Relaxed crystal structures

K6HgS4 (P63mc), relaxed in HSEsol:
{"group": "P6_3mc", "cell": {"a": 9.901, "c": 7.61}, "sites": [["K", "6c", 0.149, 0.851, 0], ["K", "6c", 0.4709, 0.5291, 0.3294], ["Hg", "2b", "1/3", "2/3", 0.7075], ["S", "2b", "1/3", "2/3", 0.0489], ["S", "6c", 0.1904, 0.8096, 0.6045]]}

KAgS (P63/mmc), relaxed in HSEsol:
{"group": "P6_3/mmc", "cell": {"a": 4.311, "c": 9.014}, "sites": [["K", "2a", 0, 0, 0], ["Ag", "2c", "1/3", "2/3", 0.25], ["S", "2d", "1/3", "2/3", 0.75]]}

KAgS (P-6m2), relaxed in HSEsol:
{"group": "P-6m2", "cell": {"a": 4.294, "c": 4.596}, "sites": [["K", "1a", 0, 0, 0], ["Ag", "1d", "1/3", "2/3", 0.5], ["S", "1f", "2/3", "1/3", 0.5]]}

KAuS (P-6m2), relaxed in HSEsol:
{"group": "P-6m2", "cell": {"a": 4.237, "c": 4.668}, "sites": [["K", "1a", 0, 0, 0], ["Au", "1d", "1/3", "2/3", 0.5], ["S", "1f", "2/3", "1/3", 0.5]]}

KAgS (Pnma), relaxed in HSEsol:
{"group": "Pnma", "cell": {"a": 10.551, "b": 5.705, "c": 6.246}, "sites": [["Ag", "4a", 0, 0, 0], ["S", "4c", 0.0997, 0.25, 0.2465], ["K", "4c", 0.3493, 0.25, 0.9743]]}

KAgS (P4/nmm), relaxed in HSEsol:
{"group": "P4/nmm", "origin": 2, "cell": {"a": 4.296, "c": 7.425}, "sites": [["Ag", "2a", 0.75, 0.25, 0], ["S", "2c", 0.25, 0.25, 0.2148], ["K", "2c", 0.25, 0.25, 0.656]]}
